Relaxed structures: ZrPt6Ag

One point defect at a time was put into ZrPt6Ag: Pt-on-Ag antisite; Pt vacancy (next to 4 Ag and 8 Pt); Pt vacancy (next to 2 Ag, 8 Pt and 2 Zr). The perfect cell has 32 atoms. Its lattice was held, and the atoms relaxed.

ZrPt6Ag (P4/mmm), relaxed in BEEF-vdW (VASP):
{"group": "P4/mmm", "cell": {"a": 4.044, "c": 8.122}, "sites": [["Ag", "1b", 0, 0, 0.5], ["Pt", "1c", 0.5, 0.5, 0], ["Pt", "1d", 0.5, 0.5, 0.5], ["Pt", "4i", 0, 0.5, 0.2463], ["Zr", "1a", 0, 0, 0]]}

A neutral Pt-on-Ag antisite in ZrPt6Ag (P4/mmm), 32-atom cell, relaxed in r2SCAN (our DFT code):
{"group": "I4/mmm", "cell": {"a": 7.989, "c": 15.995}, "sites": [["Ag", "2b", 0, 0, 0.5], ["Ag", "4c", 0, 0.5, 0], ["Pt", "2a", 0, 0, 0], ["Pt", "8f", 0.25, 0.25, 0.25], ["Pt", "8h", 0.2449, 0.2449, 0], ["Pt", "16n", 0, 0.2489, 0.1261], ["Pt", "16n", 0, 0.2499, 0.3743], ["Zr", "4d", 0, 0.5, 0.25], ["Zr", "4e", 0, 0, 0.2513]]}

A neutral Pt-on-Ag antisite in ZrPt6Ag (P4/mmm), 32-atom cell, relaxed in PBEsol (our DFT code):
{"group": "I4/mmm", "cell": {"a": 7.93, "c": 15.898}, "sites": [["Ag", "2b", 0, 0, 0.5], ["Ag", "4c", 0, 0.5, 0], ["Pt", "2a", 0, 0, 0], ["Pt", "8f", 0.25, 0.25, 0.25], ["Pt", "8h", 0.2457, 0.2457, 0], ["Pt", "16n", 0, 0.249, 0.1258], ["Pt", "16n", 0, 0.25, 0.3744], ["Zr", "4d", 0, 0.5, 0.25], ["Zr", "4e", 0, 0, 0.2511]]}

A neutral Pt-on-Ag antisite in ZrPt6Ag (P4/mmm), 32-atom cell, relaxed in BEEF-vdW (VASP):
{"group": "I4/mmm", "cell": {"a": 8.089, "c": 16.244}, "sites": [["Ag", "2b", 0, 0, 0.5], ["Ag", "4c", 0, 0.5, 0], ["Pt", "2a", 0, 0, 0], ["Pt", "8f", 0.25, 0.25, 0.25], ["Pt", "8h", 0.245, 0.245, 0], ["Pt", "16n", 0, 0.2485, 0.1268], ["Pt", "16n", 0, 0.2499, 0.3734], ["Zr", "4d", 0, 0.5, 0.25], ["Zr", "4e", 0, 0, 0.2513]]}

A neutral Pt vacancy (next to 4 Ag and 8 Pt) in ZrPt6Ag (P4/mmm), 32-atom cell, relaxed in r2SCAN (our DFT code):
{"group": "I4/mmm", "cell": {"a": 7.989, "c": 15.995}, "sites": [["Ag", "8h", 0.2373, 0.2373, 0.5], ["Pt", "2a", 0, 0, 0], ["Pt", "4c", 0, 0.5, 0], ["Pt", "4d", 0, 0.5, 0.25], ["Pt", "4e", 0, 0, 0.2481], ["Pt", "16n", 0, 0.2482, 0.3718], ["Pt", "16n", 0, 0.2506, 0.1231], ["Zr", "8f", 0.25, 0.25, 0.25]]}

A neutral Pt vacancy (next to 4 Ag and 8 Pt) in ZrPt6Ag (P4/mmm), 32-atom cell, relaxed in PBEsol (our DFT code):
{"group": "I4/mmm", "cell": {"a": 7.93, "c": 15.898}, "sites": [["Ag", "8h", 0.2384, 0.2384, 0.5], ["Pt", "2a", 0, 0, 0], ["Pt", "4c", 0, 0.5, 0], ["Pt", "4d", 0, 0.5, 0.25], ["Pt", "4e", 0, 0, 0.2486], ["Pt", "16n", 0, 0.2486, 0.3724], ["Pt", "16n", 0, 0.2504, 0.1232], ["Zr", "8f", 0.25, 0.25, 0.25]]}

A neutral Pt vacancy (next to 4 Ag and 8 Pt) in ZrPt6Ag (P4/mmm), 32-atom cell, relaxed in BEEF-vdW (VASP):
{"group": "I4/mmm", "cell": {"a": 8.089, "c": 16.244}, "sites": [["Ag", "8h", 0.238, 0.238, 0.5], ["Pt", "2a", 0, 0, 0], ["Pt", "4c", 0, 0.5, 0], ["Pt", "4d", 0, 0.5, 0.25], ["Pt", "4e", 0, 0, 0.2478], ["Pt", "16n", 0, 0.2481, 0.3709], ["Pt", "16n", 0, 0.2508, 0.1241], ["Zr", "8f", 0.25, 0.25, 0.25]]}

A neutral Pt vacancy (next to 2 Ag, 8 Pt and 2 Zr) in ZrPt6Ag (P4/mmm), 32-atom cell, relaxed in r2SCAN (our DFT code):
{"group": "Imm2", "cell": {"a": 7.989, "b": 7.989, "c": 15.995}, "sites": [["Ag", "4c", 0.2352, 0, 0.4947], ["Ag", "4c", 0.2479, 0, 0.0007], ["Pt", "2a", 0, 0, 0.1275], ["Pt", "2a", 0, 0, 0.6254], ["Pt", "2a", 0, 0, 0.8724], ["Pt", "2b", 0, 0.5, 0.1209], ["Pt", "2b", 0, 0.5, 0.3731], ["Pt", "2b", 0, 0.5, 0.6312], ["Pt", "2b", 0, 0.5, 0.8758], ["Pt", "4d", 0, 0.2488, 0.251], ["Pt", "4d", 0, 0.2511, 0.7516], ["Pt", "4d", 0, 0.2514, 0.9984], ["Pt", "4d", 0, 0.2569, 0.4992], ["Pt", "8e", 0.2447, 0.2489, 0.374], ["Pt", "8e", 0.2492, 0.2512, 0.1263], ["Zr", "4c", 0.2448, 0, 0.2541], ["Zr", "4c", 0.2497, 0, 0.7494]]}

A neutral Pt vacancy (next to 2 Ag, 8 Pt and 2 Zr) in ZrPt6Ag (P4/mmm), 32-atom cell, relaxed in PBEsol (our DFT code):
{"group": "Imm2", "cell": {"a": 7.93, "b": 7.93, "c": 15.898}, "sites": [["Ag", "4c", 0.2362, 0, 0.4949], ["Ag", "4c", 0.2482, 0, 0.0007], ["Pt", "2a", 0, 0, 0.1272], ["Pt", "2a", 0, 0, 0.6251], ["Pt", "2a", 0, 0, 0.8729], ["Pt", "2b", 0, 0.5, 0.1211], ["Pt", "2b", 0, 0.5, 0.3735], ["Pt", "2b", 0, 0.5, 0.6305], ["Pt", "2b", 0, 0.5, 0.8757], ["Pt", "4d", 0, 0.2497, 0.2508], ["Pt", "4d", 0, 0.2513, 0.7514], ["Pt", "4d", 0, 0.2515, 0.9987], ["Pt", "4d", 0, 0.256, 0.4993], ["Pt", "8e", 0.2452, 0.2495, 0.3743], ["Pt", "8e", 0.2494, 0.2509, 0.126], ["Zr", "4c", 0.2444, 0, 0.2541], ["Zr", "4c", 0.2495, 0, 0.7494]]}

A neutral Pt vacancy (next to 2 Ag, 8 Pt and 2 Zr) in ZrPt6Ag (P4/mmm), 32-atom cell, relaxed in BEEF-vdW (VASP):
{"group": "Imm2", "cell": {"a": 8.089, "b": 8.089, "c": 16.244}, "sites": [["Ag", "4c", 0.2366, 0, 0.4953], ["Ag", "4c", 0.2478, 0, 0.0004], ["Pt", "2a", 0, 0, 0.1279], ["Pt", "2a", 0, 0, 0.6266], ["Pt", "2a", 0, 0, 0.8717], ["Pt", "2b", 0, 0.5, 0.1224], ["Pt", "2b", 0, 0.5, 0.3722], ["Pt", "2b", 0, 0.5, 0.6316], ["Pt", "2b", 0, 0.5, 0.8747], ["Pt", "4d", 0, 0.2476, 0.2511], ["Pt", "4d", 0, 0.2506, 0.7515], ["Pt", "4d", 0, 0.2517, 0.9983], ["Pt", "4d", 0, 0.2564, 0.4993], ["Pt", "8e", 0.2443, 0.2479, 0.373], ["Pt", "8e", 0.2492, 0.2513, 0.1272], ["Zr", "4c", 0.2461, 0, 0.2532], ["Zr", "4c", 0.2499, 0.5, 0.2497]]}
